Relaxed structures from a DFT study of C on Si's site at the single Shockley stacking fault (4,2) on (0001) in SiC (P63mc)

They can include metastable forms and reference structures, such as a clean host or a free molecule. Learned potentials proposed many of the starting structures, and made any amorphous part.

A guest at one site (C145Si143), relaxed in r2SCAN:
288
Lattice="9.2357 -5.3322 0 0 10.6644 0 -1.5393 -0.8887 30.214" pbc="T T T"
C 4.619 -2.666 1.889
C 7.697 -2.666 1.889
C 0.001 0 1.889
C 3.079 0 1.889
C 6.158 0 1.889
C 1.54 2.666 1.889
C 4.618 2.666 1.889
C 7.697 2.666 1.889
C 0.001 5.332 1.889
C 3.079 5.332 1.889
C 6.157 5.332 1.889
C 1.54 7.998 1.889
Si 6.158 -3.555 2.515
Si 1.54 -0.889 2.516
Si 4.619 -0.889 2.515
Si 7.697 -0.889 2.515
Si 0.001 1.777 2.516
Si 3.079 1.777 2.516
Si 6.158 1.777 2.515
Si 1.54 4.444 2.515
Si 4.618 4.443 2.515
Si 7.697 4.443 2.515
Si 0.001 7.11 2.515
Si 3.079 7.11 2.515
C 6.158 -3.555 4.405
C 1.54 -0.889 4.406
C 4.618 -0.889 4.405
C 7.697 -0.889 4.405
C 0.001 1.777 4.406
C 3.079 1.777 4.406
C 6.158 1.777 4.405
C 1.54 4.443 4.405
C 4.618 4.443 4.405
C 7.697 4.443 4.405
C 0.001 7.109 4.405
C 3.079 7.109 4.405
Si 7.697 -4.444 5.034
Si 3.079 -1.778 5.034
Si 6.158 -1.778 5.034
Si 1.54 0.888 5.034
Si 4.618 0.888 5.034
Si 7.697 0.888 5.034
Si 0.001 3.555 5.034
Si 3.079 3.555 5.034
Si 6.158 3.554 5.034
Si 1.54 6.221 5.034
Si 4.618 6.221 5.034
Si 0.001 8.887 5.034
C 7.697 -4.444 6.923
C 3.079 -1.778 6.924
C 6.158 -1.778 6.923
C 1.54 0.888 6.924
C 4.618 0.888 6.923
C 7.697 0.888 6.923
C 0.001 3.554 6.924
C 3.079 3.554 6.923
C 6.157 3.554 6.923
C 1.54 6.22 6.923
C 4.618 6.22 6.923
C 0 8.886 6.923
Si 4.618 -2.667 7.556
Si 7.697 -2.667 7.556
Si 0 -0.001 7.556
Si 3.079 -0.001 7.556
Si 6.158 -0.001 7.557
Si 1.54 2.666 7.556
Si 4.618 2.665 7.556
Si 7.697 2.665 7.556
Si 0 5.332 7.556
Si 3.079 5.332 7.557
Si 6.157 5.332 7.556
Si 1.54 7.998 7.556
C 4.619 -2.667 9.452
C 7.697 -2.667 9.452
C 0 -0.001 9.451
C 3.079 -0.001 9.452
C 6.158 -0.001 9.452
C 1.54 2.666 9.452
C 4.618 2.665 9.452
C 7.697 2.665 9.452
C 0 5.332 9.452
C 3.079 5.331 9.452
C 6.157 5.331 9.452
C 1.54 7.997 9.452
Si 7.697 -4.444 10.077
Si 3.079 -1.779 10.078
Si 6.157 -1.778 10.079
Si 1.54 0.888 10.077
Si 4.618 0.888 10.079
Si 7.697 0.888 10.079
Si 0 3.554 10.078
Si 3.079 3.554 10.079
Si 6.157 3.554 10.078
Si 1.54 6.22 10.079
Si 4.618 6.22 10.079
Si 0 8.886 10.077
C 7.696 -4.444 11.967
C 3.079 -1.779 11.968
C 6.157 -1.778 11.97
C 1.54 0.888 11.967
C 4.619 0.888 11.97
C 7.697 0.887 11.97
C 0 3.554 11.968
C 3.08 3.554 11.97
C 6.157 3.553 11.968
C 1.539 6.219 11.97
C 4.618 6.22 11.97
C 0 8.886 11.967
Si 6.158 -3.556 12.597
Si 1.54 -0.89 12.594
Si 4.617 -0.889 12.599
Si 7.696 -0.891 12.599
Si 0 1.777 12.594
Si 3.079 1.776 12.597
Si 6.159 1.777 12.599
Si 1.54 4.441 12.599
Si 4.619 4.443 12.599
Si 7.696 4.442 12.594
Si 0 7.109 12.597
Si 3.078 7.109 12.599
C 6.158 -3.556 14.488
C 1.54 -0.89 14.482
C 4.615 -0.888 14.491
C 7.696 -0.893 14.491
C 0 1.776 14.482
C 3.079 1.776 14.488
C 6.161 1.778 14.491
C 1.54 4.439 14.491
C 4.621 4.444 14.491
C 7.697 4.442 14.482
C 0 7.109 14.488
C 3.076 7.11 14.491
Si 4.617 -2.667 15.114
Si 7.698 -2.673 15.119
Si 0 -0.001 15.1
Si 3.073 0.001 15.119
Si 6.157 -0.001 15.116
Si 1.538 2.659 15.119
Si 4.619 2.665 15.114
Si 7.701 2.669 15.119
Si 0 5.33 15.114
Si 3.079 5.331 15.116
Si 6.163 5.333 15.119
Si 1.535 8.001 15.119
C 4.619 -2.668 17
C 7.701 -2.68 17.014
C 0 -0.001 16.974
C 3.066 0.001 17.014
C 6.157 -0.001 17.006
C 1.535 2.652 17.014
C 4.617 2.664 17
C 7.705 2.675 17.014
C 0 5.332 17
C 3.079 5.331 17.006
C 6.171 5.333 17.014
C 1.531 8.008 17.014
Si 3.08 -1.779 17.634
Si 6.163 -1.785 17.631
Si 4.609 0.886 17.631
Si 7.7 0.896 17.631
Si 3.073 3.547 17.631
Si 0 3.555 17.634
Si 6.156 3.553 17.634
Si 1.537 6.228 17.631
Si 4.627 6.218 17.631
Si 7.732 -4.465 17.659
Si 1.504 0.867 17.659
Si 0 8.927 17.659
C 3.089 -1.784 19.524
C 6.181 -1.802 19.521
C 4.586 0.88 19.521
C 7.706 0.92 19.521
C 3.056 3.53 19.521
C 6.148 3.548 19.524
C 0 3.565 19.524
C 4.651 6.212 19.521
C 1.53 6.252 19.521
C 7.869 -4.544 19.587
C 1.368 0.789 19.587
C 0 9.084 19.587
Si 4.628 -2.672 20.145
C 0 -0.001 20.148
Si 6.158 -0.001 20.142
Si 4.609 2.66 20.145
Si 0 5.342 20.145
Si 3.079 5.331 20.142
Si 7.734 -2.702 20.15
Si 3.03 -0.016 20.15
Si 1.502 2.63 20.15
Si 7.709 2.715 20.15
Si 6.207 5.317 20.15
Si 1.528 8.047 20.15
C 0 -0.001 21.824
C 4.62 -2.668 22.028
C 7.697 -2.665 22.027
C 3.08 -0.002 22.027
C 6.158 -0.001 22.026
C 1.539 2.667 22.027
C 4.616 2.664 22.028
C 7.696 2.665 22.027
C 0 5.334 22.028
C 3.079 5.332 22.026
C 6.157 5.331 22.027
C 1.541 7.998 22.027
Si 1.524 -0.88 22.609
Si 0 1.758 22.609
Si 7.713 4.452 22.609
Si 6.159 -3.556 22.655
Si 4.618 -0.891 22.656
Si 7.698 -0.889 22.656
Si 3.077 1.776 22.655
Si 6.157 1.778 22.656
Si 1.538 4.443 22.656
Si 4.619 4.442 22.656
Si 0 7.111 22.655
Si 3.08 7.11 22.656
C 6.156 -3.554 24.546
C 1.526 -0.881 24.518
C 4.617 -0.889 24.548
C 7.697 -0.89 24.548
C 0 1.761 24.518
C 3.081 1.778 24.546
C 6.159 1.778 24.548
C 1.539 4.442 24.548
C 4.62 4.444 24.548
C 7.711 4.451 24.518
C 0.001 7.108 24.546
C 3.078 7.11 24.548
Si 4.618 -2.666 25.172
Si 7.7 -2.672 25.161
Si 0 0 25.166
Si 3.073 0 25.161
Si 6.158 0 25.173
Si 1.537 2.66 25.161
Si 4.619 2.666 25.172
Si 7.7 2.671 25.161
Si 0.001 5.331 25.172
Si 3.079 5.332 25.173
Si 6.164 5.332 25.161
Si 1.537 8.003 25.161
C 4.619 -2.667 27.06
C 7.7 -2.668 27.053
C 0.001 0 27.055
C 3.076 -0.002 27.053
C 6.158 0 27.06
C 1.537 2.664 27.053
C 4.618 2.665 27.06
C 7.697 2.67 27.053
C 0.001 5.333 27.06
C 3.079 5.332 27.06
C 6.161 5.33 27.053
C 1.54 8.002 27.053
Si 7.698 -4.444 27.684
Si 3.079 -1.777 27.685
Si 6.16 -1.779 27.685
Si 1.539 0.888 27.684
Si 4.616 0.887 27.685
Si 7.697 0.891 27.685
Si 0.001 3.554 27.685
Si 3.077 3.554 27.685
Si 6.158 3.555 27.685
Si 1.54 6.223 27.685
Si 4.62 6.219 27.685
Si 0.001 8.888 27.684
C 7.697 -4.444 29.574
C 3.079 -1.777 29.575
C 6.159 -1.778 29.574
C 1.54 0.888 29.574
C 4.617 0.888 29.574
C 7.697 0.89 29.574
C 0.001 3.555 29.575
C 3.078 3.554 29.574
C 6.158 3.555 29.575
C 1.54 6.222 29.574
C 4.62 6.22 29.574
C 0.001 8.887 29.574
Si 3.08 -3.555 30.207
Si 6.158 -3.555 30.208
Si -1.539 -0.889 30.208
Si 1.54 -0.889 30.208
Si 4.619 -0.889 30.207
Si 0.001 1.777 30.208
Si 3.078 1.777 30.208
Si 6.157 1.777 30.207
Si -1.538 4.444 30.207
Si 1.54 4.444 30.207
Si 4.618 4.443 30.207
Si 0.001 7.11 30.208

A guest at one site (C145Si143), relaxed in r2SCAN:
288
Lattice="9.2357 -5.3322 0 0 10.6644 0 -1.5393 -0.8887 30.214" pbc="T T T"
Si 4.614 -2.658 0.008
Si 7.705 -2.668 0.008
Si 3.078 0.041 0.037
Si 6.158 -0.001 0.012
Si 1.575 2.645 0.037
Si 4.582 2.645 0.037
Si 7.687 2.664 0.008
Si 0.005 5.325 0.008
Si 3.078 5.333 0.012
Si 6.151 5.325 0.008
Si 9.234 5.331 0.012
Si 1.542 8.006 0.008
C 7.729 -2.674 1.899
C 4.608 -2.634 1.899
C -0.01 -0.006 1.902
C 6.167 -0.006 1.902
C 7.664 2.658 1.899
C 0.023 5.308 1.899
C 3.078 5.343 1.902
C 6.134 5.308 1.899
C 1.549 8.03 1.899
C 3.078 0.198 1.964
C 1.711 2.567 1.964
C 4.446 2.567 1.964
Si 6.157 -3.555 2.519
Si 7.706 -0.894 2.523
Si 1.551 -0.839 2.528
Si 4.606 -0.839 2.528
Si 0.049 1.763 2.528
C 3.078 1.777 2.526
Si 6.108 1.763 2.528
Si 1.576 4.408 2.528
Si 4.581 4.408 2.528
Si 7.687 4.438 2.523
Si 0 7.109 2.519
Si 3.078 7.12 2.523
C 3.078 1.777 4.201
C 6.157 -3.555 4.403
C 1.538 -0.889 4.406
C 4.619 -0.889 4.406
C 7.698 -0.89 4.407
C -0.001 1.777 4.406
C 6.158 1.776 4.406
C 1.539 4.444 4.406
C 4.618 4.444 4.406
C 7.694 4.442 4.407
C 0 7.109 4.403
C 3.078 7.112 4.407
Si 7.697 -4.444 5.028
Si 3.079 -1.776 5.031
Si 6.157 -1.777 5.028
Si 1.555 0.897 4.981
Si 4.602 0.897 4.981
Si 7.696 0.888 5.028
Si 3.078 3.536 4.981
Si 0.002 3.554 5.031
Si 6.155 3.554 5.031
Si 1.54 6.22 5.028
Si 4.617 6.22 5.028
Si 0 8.887 5.028
C 7.697 -4.442 6.915
C 3.079 -1.778 6.916
C 6.155 -1.778 6.915
C 1.554 0.897 6.885
C 4.603 0.897 6.885
C 7.695 0.89 6.915
C 3.079 3.537 6.885
C 0 3.555 6.916
C 6.157 3.555 6.916
C 1.538 6.219 6.915
C 4.619 6.219 6.915
C 0.002 8.887 6.915
Si 4.617 -2.668 7.547
Si 7.696 -2.665 7.547
Si 0.008 0.004 7.532
Si 3.079 0.003 7.536
Si 6.149 0.004 7.532
Si 1.542 2.664 7.536
Si 4.615 2.664 7.536
Si 7.697 2.667 7.547
Si -0.001 5.331 7.547
Si 3.079 5.323 7.532
Si 6.159 5.331 7.547
Si 1.541 7.997 7.547
C 4.617 -2.668 9.44
C 7.696 -2.665 9.44
C 0.005 0.003 9.431
C 3.079 0.001 9.434
C 6.152 0.003 9.431
C 1.54 2.665 9.434
C 4.617 2.665 9.434
C 7.697 2.667 9.44
C -0.001 5.332 9.44
C 3.079 5.326 9.431
C 6.159 5.332 9.44
C 1.54 7.997 9.44
Si 7.699 -4.443 10.062
Si 3.079 -1.777 10.064
Si 6.156 -1.776 10.062
Si 1.541 0.889 10.062
Si 4.616 0.889 10.062
Si 7.694 0.889 10.062
Si 0.001 3.554 10.064
Si 3.079 3.552 10.062
Si 6.157 3.554 10.064
Si 1.54 6.218 10.062
Si 4.617 6.218 10.062
Si 0.002 8.888 10.062
C 7.698 -4.444 11.952
C 3.079 -1.777 11.953
C 6.157 -1.777 11.952
C 1.54 0.889 11.952
C 4.618 0.889 11.952
C 7.696 0.888 11.952
C 0.001 3.554 11.953
C 3.079 3.554 11.952
C 6.157 3.554 11.953
C 1.54 6.22 11.952
C 4.617 6.22 11.952
C 0 8.888 11.952
Si 6.157 -3.555 12.58
Si 1.54 -0.888 12.582
Si 4.618 -0.888 12.582
Si 7.697 -0.889 12.581
Si 0.001 1.777 12.582
Si 3.079 1.777 12.582
Si 6.157 1.777 12.582
Si 1.54 4.443 12.582
Si 4.618 4.443 12.582
Si 7.697 4.443 12.581
Si 0 7.109 12.58
Si 3.079 7.109 12.581
C 6.157 -3.555 14.471
C 1.539 -0.889 14.472
C 4.618 -0.889 14.472
C 7.697 -0.889 14.472
C 0 1.777 14.472
C 3.079 1.777 14.472
C 6.157 1.777 14.472
C 1.54 4.443 14.472
C 4.618 4.443 14.472
C 7.697 4.443 14.472
C 0 7.109 14.471
C 3.079 7.109 14.472
Si 4.618 -2.666 15.099
Si 7.697 -2.666 15.099
Si 0 0 15.1
Si 3.079 0 15.1
Si 6.157 0 15.1
Si 1.54 2.666 15.1
Si 4.618 2.666 15.1
Si 7.697 2.666 15.099
Si 0 5.332 15.099
Si 3.079 5.332 15.1
Si 6.157 5.332 15.099
Si 1.539 7.998 15.099
C 4.618 -2.666 16.989
C 7.696 -2.666 16.989
C 0 0 16.99
C 3.079 0 16.99
C 6.157 0 16.99
C 1.539 2.666 16.99
C 4.618 2.666 16.99
C 7.697 2.666 16.989
C 0 5.332 16.989
C 3.079 5.332 16.99
C 6.157 5.332 16.989
C 1.539 7.998 16.989
Si 7.696 -4.444 17.622
Si 3.079 -1.778 17.622
Si 6.157 -1.778 17.622
Si 1.539 0.889 17.622
Si 4.618 0.889 17.623
Si 7.697 0.889 17.622
Si 0 3.555 17.622
Si 3.079 3.555 17.623
Si 6.157 3.555 17.622
Si 1.539 6.221 17.622
Si 4.618 6.221 17.622
Si 0 8.887 17.622
C 7.696 -4.443 19.518
C 3.078 -1.778 19.518
C 6.157 -1.777 19.518
C 1.539 0.889 19.518
C 4.618 0.889 19.518
C 7.696 0.889 19.518
C 0 3.555 19.518
C 3.079 3.555 19.518
C 6.157 3.555 19.518
C 1.539 6.221 19.518
C 4.618 6.221 19.518
C 0 8.887 19.518
Si 4.618 -2.666 20.144
Si 7.696 -2.666 20.144
Si 0 0 20.144
Si 3.079 0 20.144
Si 6.157 0 20.144
Si 1.539 2.666 20.144
Si 4.618 2.666 20.144
Si 7.696 2.666 20.144
Si 0 5.332 20.144
Si 3.079 5.332 20.144
Si 6.157 5.332 20.144
Si 1.539 7.998 20.144
C 4.617 -2.666 22.034
C 7.696 -2.666 22.034
C 0 0 22.033
C 3.079 0 22.033
C 6.157 0 22.034
C 1.539 2.666 22.033
C 4.618 2.666 22.034
C 7.696 2.666 22.034
C 0 5.332 22.034
C 3.079 5.332 22.034
C 6.157 5.332 22.034
C 1.539 7.998 22.034
Si 6.157 -3.555 22.668
Si 1.539 -0.889 22.666
Si 4.618 -0.889 22.666
Si 7.696 -0.889 22.668
Si 0 1.777 22.666
Si 3.079 1.777 22.666
Si 6.157 1.777 22.668
Si 1.539 4.444 22.666
Si 4.618 4.444 22.668
Si 7.696 4.443 22.667
Si 0 7.109 22.668
Si 3.078 7.109 22.668
C 6.156 -3.554 24.564
C 1.539 -0.889 24.561
C 4.618 -0.889 24.561
C 7.695 -0.889 24.564
C -0.001 1.777 24.561
C 3.079 1.777 24.561
C 6.157 1.778 24.564
C 1.539 4.444 24.561
C 4.618 4.444 24.564
C 7.696 4.443 24.561
C 0 7.109 24.564
C 3.078 7.109 24.564
Si 4.616 -2.666 25.191
Si 7.696 -2.666 25.189
Si -0.001 -0.001 25.186
Si 3.079 -0.001 25.186
Si 6.156 0.001 25.191
Si 1.539 2.667 25.186
Si 4.617 2.666 25.189
Si 7.697 2.666 25.191
Si -0.001 5.331 25.191
Si 3.078 5.331 25.191
Si 6.158 5.333 25.191
Si 1.539 7.998 25.189
C 4.614 -2.665 27.082
C 7.696 -2.666 27.079
C 0 0 27.073
C 3.078 0 27.073
C 6.154 0.002 27.082
C 1.539 2.666 27.073
C 4.617 2.666 27.079
C 7.699 2.667 27.082
C -0.001 5.329 27.082
C 3.079 5.329 27.082
C 6.16 5.334 27.082
C 1.539 7.998 27.079
Si 7.702 -4.442 27.711
Si 3.073 -1.773 27.711
Si 6.156 -1.777 27.705
Si 1.539 0.889 27.691
Si 4.611 0.89 27.711
Si 7.696 0.889 27.708
Si 0.001 3.548 27.711
Si 3.077 3.548 27.711
Si 6.158 3.555 27.705
Si 1.539 6.22 27.705
Si 4.617 6.221 27.708
Si 0.004 8.891 27.711
C 7.709 -4.441 29.605
C 3.07 -1.767 29.605
C 6.158 -1.778 29.592
C 1.539 0.888 29.566
C 4.604 0.891 29.605
C 7.696 0.888 29.597
C 0.004 3.542 29.605
C 3.073 3.542 29.605
C 6.156 3.554 29.591
C 1.539 6.222 29.592
C 4.617 6.221 29.597
C 0.008 8.897 29.605

A guest at one site (C145Si143), relaxed in r2SCAN:
288
Lattice="9.2357 -5.3322 0 0 10.6644 0 -1.5393 -0.8887 30.214" pbc="T T T"
Si 4.607 -2.659 0.003
Si 7.704 -2.717 0.01
Si 3.03 0.02 0.01
Si 6.157 0.001 0.005
Si 1.532 2.615 0.01
Si 4.629 2.673 0.003
Si 7.738 2.699 0.01
Si 0 5.32 0.003
Si 3.079 5.333 0.005
Si 6.206 5.352 0.01
Si 1.499 8.031 0.01
C 0 0.001 1.69
C 4.615 -2.664 1.894
C 7.691 -2.667 1.893
C 3.08 0.007 1.893
C 6.157 0.001 1.893
C 1.546 2.665 1.893
C 4.621 2.669 1.894
C 7.701 2.663 1.893
C 0 5.33 1.894
C 3.079 5.333 1.893
C 6.156 5.339 1.893
C 1.535 7.995 1.893
Si 6.155 -3.552 2.52
Si 1.524 -0.879 2.462
Si 4.616 -0.885 2.514
Si 7.696 -0.891 2.514
Si 0 1.761 2.462
Si 3.082 1.78 2.52
Si 6.161 1.779 2.514
Si 1.541 4.442 2.514
Si 4.62 4.447 2.514
Si 7.712 4.453 2.462
Si 0 7.107 2.52
Si 3.076 7.111 2.514
C 6.155 -3.552 4.404
C 1.525 -0.879 4.368
C 4.617 -0.885 4.4
C 7.696 -0.89 4.4
C 0 1.762 4.368
C 3.081 1.78 4.404
C 6.16 1.779 4.4
C 1.541 4.442 4.4
C 4.62 4.447 4.4
C 7.711 4.453 4.368
C 0 7.108 4.404
C 3.076 7.111 4.4
Si 7.699 -4.444 5.015
Si 3.071 -1.771 5.012
Si 6.155 -1.776 5.029
Si 1.537 0.888 5.015
Si 4.62 0.892 5.029
Si 7.698 0.888 5.029
Si 0 3.546 5.012
Si 3.081 3.556 5.029
Si 6.166 3.561 5.012
Si 1.539 6.22 5.029
Si 4.617 6.224 5.029
Si 0 8.891 5.015
C 7.698 -4.443 6.907
C 3.073 -1.773 6.906
C 6.156 -1.776 6.916
C 1.538 0.889 6.907
C 4.619 0.891 6.916
C 7.697 0.888 6.916
C 0 3.549 6.906
C 3.08 3.556 6.916
C 6.163 3.559 6.906
C 1.54 6.22 6.916
C 4.617 6.223 6.916
C 0 8.89 6.907
Si 4.615 -2.663 7.543
Si 7.696 -2.667 7.543
Si 0 0.001 7.542
Si 3.077 0.002 7.543
Si 6.158 0.001 7.548
Si 1.54 2.665 7.543
Si 4.622 2.669 7.543
Si 7.699 2.668 7.543
Si 0 5.329 7.543
Si 3.079 5.333 7.548
Si 6.159 5.335 7.543
Si 1.538 8 7.543
C 4.616 -2.664 9.439
C 7.697 -2.666 9.439
C 0 0.001 9.439
C 3.078 0.001 9.439
C 6.158 0.001 9.442
C 1.54 2.666 9.439
C 4.62 2.668 9.439
C 7.698 2.667 9.439
C 0 5.331 9.439
C 3.079 5.333 9.442
C 6.158 5.334 9.439
C 1.539 7.999 9.439
Si 7.697 -4.443 10.066
Si 3.078 -1.776 10.066
Si 6.157 -1.777 10.066
Si 1.539 0.889 10.066
Si 4.618 0.89 10.066
Si 7.697 0.889 10.066
Si 0 3.554 10.066
Si 3.079 3.555 10.066
Si 6.159 3.556 10.066
Si 1.539 6.222 10.066
Si 4.618 6.222 10.066
Si 0 8.888 10.066
C 7.697 -4.443 11.956
C 3.079 -1.777 11.956
C 6.157 -1.777 11.956
C 1.54 0.889 11.956
C 4.618 0.89 11.956
C 7.697 0.889 11.956
C 0 3.555 11.956
C 3.079 3.555 11.956
C 6.158 3.556 11.956
C 1.539 6.222 11.956
C 4.619 6.222 11.956
C 0.001 8.888 11.956
Si 6.158 -3.554 12.585
Si 1.54 -0.888 12.585
Si 4.618 -0.888 12.584
Si 7.697 -0.888 12.584
Si 0 1.778 12.585
Si 3.079 1.778 12.585
Si 6.158 1.778 12.584
Si 1.54 4.444 12.584
Si 4.618 4.444 12.584
Si 7.697 4.444 12.585
Si 0 7.11 12.585
Si 3.079 7.11 12.584
C 6.158 -3.554 14.475
C 1.54 -0.888 14.475
C 4.618 -0.888 14.475
C 7.697 -0.888 14.475
C 0 1.778 14.475
C 3.079 1.778 14.475
C 6.158 1.778 14.475
C 1.54 4.444 14.475
C 4.618 4.444 14.475
C 7.697 4.444 14.475
C 0.001 7.11 14.475
C 3.079 7.11 14.475
Si 4.618 -2.666 15.103
Si 7.697 -2.666 15.103
Si 0.001 0 15.103
Si 3.079 0 15.103
Si 6.158 0 15.103
Si 1.54 2.666 15.103
Si 4.618 2.666 15.103
Si 7.697 2.666 15.103
Si 0.001 5.332 15.103
Si 3.079 5.333 15.103
Si 6.158 5.333 15.103
Si 1.54 7.999 15.103
C 4.618 -2.666 16.993
C 7.697 -2.666 16.993
C 0.001 0 16.993
C 3.079 0 16.993
C 6.158 0 16.993
C 1.54 2.666 16.993
C 4.618 2.666 16.993
C 7.697 2.666 16.993
C 0 5.332 16.993
C 3.079 5.332 16.993
C 6.158 5.332 16.993
C 1.54 7.998 16.993
Si 7.697 -4.443 17.625
Si 3.079 -1.777 17.626
Si 6.157 -1.777 17.626
Si 1.54 0.889 17.625
Si 4.618 0.889 17.626
Si 7.697 0.889 17.625
Si 0.001 3.555 17.626
Si 3.079 3.555 17.626
Si 6.158 3.555 17.625
Si 1.54 6.221 17.626
Si 4.618 6.221 17.625
Si 0 8.887 17.625
C 7.697 -4.444 19.521
C 3.079 -1.777 19.522
C 6.157 -1.778 19.521
C 1.54 0.889 19.521
C 4.619 0.889 19.521
C 7.697 0.888 19.521
C 0.001 3.554 19.522
C 3.079 3.555 19.521
C 6.158 3.555 19.521
C 1.539 6.221 19.521
C 4.618 6.221 19.521
C 0 8.887 19.521
Si 4.618 -2.666 20.148
Si 7.697 -2.667 20.147
Si 0.001 0 20.147
Si 3.079 0.001 20.148
Si 6.158 0 20.148
Si 1.54 2.666 20.148
Si 4.619 2.666 20.147
Si 7.697 2.666 20.147
Si 0 5.332 20.148
Si 3.079 5.333 20.148
Si 6.157 5.332 20.147
Si 1.539 7.998 20.147
C 4.617 -2.667 22.037
C 7.697 -2.667 22.036
C 0.001 0 22.036
C 3.079 0.001 22.037
C 6.158 -0.001 22.037
C 1.541 2.666 22.037
C 4.619 2.667 22.036
C 7.697 2.666 22.036
C -0.001 5.331 22.037
C 3.079 5.333 22.037
C 6.157 5.332 22.036
C 1.539 7.999 22.036
Si 6.157 -3.555 22.67
Si 1.54 -0.889 22.67
Si 4.618 -0.889 22.669
Si 7.697 -0.892 22.672
Si 0.001 1.777 22.67
Si 3.082 1.779 22.672
Si 6.158 1.777 22.67
Si 1.54 4.443 22.669
Si 4.618 4.444 22.67
Si 7.697 4.443 22.668
Si 0 7.109 22.67
Si 3.076 7.111 22.672
C 6.156 -3.555 24.565
C 1.54 -0.887 24.565
C 4.618 -0.889 24.562
C 7.697 -0.897 24.57
C 0.002 1.777 24.565
C 3.086 1.781 24.57
C 6.159 1.776 24.565
C 1.54 4.443 24.562
C 4.618 4.445 24.565
C 7.697 4.443 24.562
C -0.001 7.108 24.565
C 3.072 7.114 24.57
Si 4.615 -2.665 25.189
Si 7.697 -2.678 25.201
Si 0 0 25.188
Si 3.082 0.002 25.189
Si 6.158 -0.003 25.189
Si 1.543 2.667 25.189
Si 4.628 2.672 25.2
Si 7.697 2.666 25.188
Si 0 5.329 25.189
Si 3.076 5.334 25.189
Si 6.158 5.332 25.188
Si 1.529 8.004 25.201
C 4.611 -2.664 27.077
C 7.697 -2.69 27.102
C 0.002 0.001 27.073
C 3.084 0.005 27.077
C 6.159 -0.006 27.077
C 1.546 2.668 27.077
C 4.639 2.679 27.102
C 7.697 2.664 27.073
C -0.001 5.326 27.077
C 3.074 5.337 27.077
C 6.156 5.333 27.073
C 1.519 8.011 27.102
Si 7.697 -4.484 27.733
Si 3.07 -1.772 27.705
Si 6.157 -1.787 27.705
Si 1.543 0.891 27.7
Si 4.627 0.894 27.705
Si 7.697 0.885 27.7
Si 0.001 3.545 27.705
Si 3.088 3.56 27.705
Si 6.192 3.575 27.733
Si 1.531 6.226 27.705
Si 4.615 6.223 27.7
Si -0.035 8.907 27.733
C 3.048 -1.767 29.589
C 6.165 -1.809 29.589
C 1.55 0.895 29.584
C 4.642 0.911 29.589
C 7.697 0.878 29.584
C -0.007 3.523 29.589
C 3.11 3.565 29.589
C 1.515 6.244 29.589
C 4.608 6.227 29.584
C 7.697 -4.637 29.652
C 6.325 3.652 29.652
C -0.168 8.985 29.652
C -1.539 -0.888 30.208
